Relaxed surfaces of La2CoO4 (I4/mmm)

Miller indices refer to the conventional cell with roughly a = 3.9 Å, c = 12.7 Å. A slab's termination, or an adsorbate's site, needn't be the most stable one. Unless it was free, the lattice is the bulk crystal's, which may come from another functional.

A (101) slab (6 Co, 12 La and 24 O atoms), relaxed in r2SCAN+U with the first 14 atoms held:
42
Lattice="6.9241 0 0 2.1794 7.4579 0 0 0 26.1131" pbc="T T F"
Co 5.834 0.319 11.535
O 6.379 2.183 11.535
Co 6.924 4.048 11.535
O 7.469 5.912 11.535
O 2.113 3.431 12.208
O 3.202 7.159 12.208
La 4.227 2.813 12.881
La 5.317 6.542 12.881
O 5.29 0.479 13.393
O 6.379 4.207 13.393
La 7.441 1.873 13.905
La 8.531 5.602 13.905
O 2.632 1.255 14.578
O 3.722 4.984 14.578
O 7.328 1.906 7.832
Co 1.411 3.635 7.84
O 8.418 5.635 7.832
Co 2.501 7.364 7.84
O 3.058 3.154 8.931
O 4.148 6.883 8.931
La 5.322 2.492 9.309
La 6.412 6.221 9.309
O 6.138 0.23 9.553
O 7.228 3.959 9.553
La 1.645 1.543 10.183
La 2.735 5.272 10.183
O 3.749 0.928 10.956
O 4.839 4.657 10.956
Co 4.697 0.649 15.304
O 5.199 2.527 15.293
Co 5.787 4.378 15.304
O 6.288 6.256 15.293
O 6.808 0.024 15.735
O 7.897 3.753 15.735
La 3.039 3.145 16.629
La 4.128 6.874 16.629
O 4.523 0.708 17.434
La 6.397 2.181 17.383
O 5.612 4.437 17.434
La 7.486 5.909 17.383
O 1.594 1.547 17.641
O 2.684 5.276 17.641

A (110) slab (4 Co, 8 La and 16 O atoms), relaxed in r2SCAN+U with the first 12 atoms held:
28
Lattice="5.4937 0 0 -2.7468 6.3559 0 0 0 26.6289" pbc="T T F"
Co 2.747 0 11.941
La 0 1.751 11.941
O 2.747 2.302 11.941
O 0 4.054 11.941
La 2.747 4.605 11.941
O 1.373 0 13.314
O 4.12 0 13.314
Co 0 0 14.688
La 2.747 1.751 14.688
O 0 2.302 14.688
O 2.747 4.054 14.688
La 0 4.605 14.688
O 1.84 0 8.093
Co 0.152 0 9.126
La 2.622 1.8 9.337
La -0.125 4.556 9.337
O 0.117 2.235 9.46
O 2.864 4.121 9.46
O 4.025 0 10.307
O 1.269 0 10.705
O 4.016 0 15.924
O 1.278 0 16.322
O 2.864 2.235 17.169
O 0.117 4.121 17.169
La -0.125 1.8 17.292
La 2.622 4.556 17.292
Co 2.898 0 17.503
O 4.587 0 18.536

A (103) slab (8 Co, 16 La and 32 O atoms), relaxed in r2SCAN+U with the first 22 atoms held:
56
Lattice="7.7698 0 0 1.9433 8.6229 0 0 0 27.0941" pbc="T T F"
La 3.885 5.975 11.867
La 7.77 5.975 11.867
Co 1.942 3.372 12.115
O 3.885 3.372 12.115
Co 5.827 3.372 12.115
O 7.769 3.372 12.115
La 3.884 0.769 12.364
La 7.769 0.769 12.364
O 3.885 7.673 13.423
O 7.77 7.673 13.423
O 1.942 2.059 13.547
O 5.827 2.059 13.547
O 1.942 5.069 13.671
O 5.827 5.069 13.671
La 3.884 3.35 14.73
La 7.769 3.35 14.73
Co 1.942 0.747 14.979
O 3.884 0.747 14.979
Co 5.827 0.747 14.979
O 7.769 0.747 14.979
La 1.942 6.767 15.227
La 5.827 6.767 15.227
O 1.895 7.541 7.9
O 3.892 1.125 8.364
O 7.719 1.574 8.475
La 1.766 0.044 8.794
La 7.906 8.598 8.902
Co 1.975 6.108 9.144
O 7.701 5.975 9.234
O 3.968 6.277 9.267
Co 5.819 6.139 9.422
La 3.87 3.005 9.648
La 7.769 3.388 9.627
O 5.729 4.419 10.388
O 2.026 4.508 10.391
O 2.021 1.574 10.699
O 5.721 1.554 10.738
O 5.904 7.379 11.044
O 1.883 7.492 10.993
O 3.81 5.363 16.048
O 7.83 5.251 16.101
O 5.75 2.546 16.395
O 2.045 2.564 16.358
O 7.685 8.236 16.705
O 3.984 8.321 16.705
La 3.897 1.114 17.446
La 7.77 0.732 17.466
Co 3.893 6.601 17.672
O 5.744 6.462 17.827
Co 7.736 6.633 17.948
O 2.011 6.765 17.856
La 1.804 4.145 18.194
La 6.002 4.074 18.302
O 7.819 2.544 18.622
O 3.877 2.994 18.73
O 7.817 5.202 19.193

A (102) slab (14 Co, 28 La and 56 O atoms), relaxed in r2SCAN+U with the first 36 atoms held:
98
Lattice="7.7698 0 0 0.0011 14.8983 0 0 0 28.1557" pbc="T T F"
O 3.884 6.856 12.049
O 7.769 6.856 12.049
La 3.885 14.776 12.336
La 7.77 14.776 12.336
La 1.942 11.327 12.505
La 5.827 11.327 12.505
O 1.942 4.348 12.792
O 5.827 4.348 12.792
O 1.941 1.371 13.249
O 5.826 1.371 13.249
O 1.942 8.82 13.249
Co 3.884 8.82 13.249
O 5.827 8.82 13.249
Co 7.769 8.82 13.249
O 1.942 13.292 13.706
O 5.827 13.292 13.706
La 1.942 6.313 13.994
La 5.827 6.313 13.994
La 3.884 2.865 14.162
La 7.769 2.865 14.162
O 3.884 10.784 14.449
O 7.769 10.784 14.449
Co 1.941 0.358 14.907
O 3.884 0.358 14.907
Co 5.826 0.358 14.907
O 7.768 0.358 14.907
O 3.884 7.807 14.907
O 7.769 7.807 14.907
O 3.884 4.83 15.364
O 7.769 4.83 15.364
La 3.884 12.75 15.651
La 7.769 12.75 15.651
La 1.942 9.301 15.82
La 5.827 9.301 15.82
O 1.941 2.322 16.107
O 5.826 2.322 16.107
O 0.002 4.437 8.229
O 3.866 4.36 8.233
Co 1.921 4.762 8.338
O 3.869 12.132 8.342
O 0.004 14.419 8.345
Co 5.842 4.672 8.353
O 3.871 14.826 8.395
La 5.676 13.396 9.044
La 3.859 1.987 9.115
La 2.088 13.386 9.066
La 0.011 1.652 9.208
O 5.886 3.117 9.675
O 1.877 3.206 9.74
Co 3.887 10.933 9.801
O 1.957 6.13 9.873
O 5.801 6.097 9.857
O 1.873 10.812 9.912
O 5.899 10.934 9.916
Co 0.003 11.006 10.058
O 5.926 0.322 10.608
O 1.845 0.361 10.582
La 0.014 4.871 10.785
La 3.867 4.917 10.82
La 1.943 8.228 10.817
La 5.817 8.185 10.824
O 7.746 9.545 11.383
O 3.901 9.613 11.359
O 0.032 12.55 11.39
O 3.859 12.64 11.365
Co 1.937 2.39 11.576
O 3.885 2.414 11.572
Co 5.828 2.377 11.564
O 7.765 2.409 11.616
O 1.941 6.711 16.602
Co 3.889 6.754 16.623
O 5.826 6.759 16.559
Co 7.762 6.754 16.622
O 5.826 14.488 16.741
O 1.941 11.426 16.82
O 5.826 11.507 16.785
O 1.942 14.432 16.774
La 3.883 0.969 17.321
La 7.768 0.968 17.32
La 1.94 4.179 17.386
La 5.826 4.244 17.435
O 3.93 8.848 17.542
O 7.722 8.848 17.543
Co 5.826 13.078 18.1
O 0.009 3.036 18.159
O 3.873 3.036 18.159
O 3.956 13.201 18.256
O 7.697 13.202 18.254
Co 1.942 13.189 18.371
O 3.983 6.089 18.625
O 7.669 6.089 18.625
La 5.826 7.623 18.905
La 1.94 7.31 18.956
La 0.151 10.755 19.063
La 3.73 10.755 19.063
O 1.941 9.299 19.743
O 5.825 9.771 19.763
O 1.941 11.998 19.836
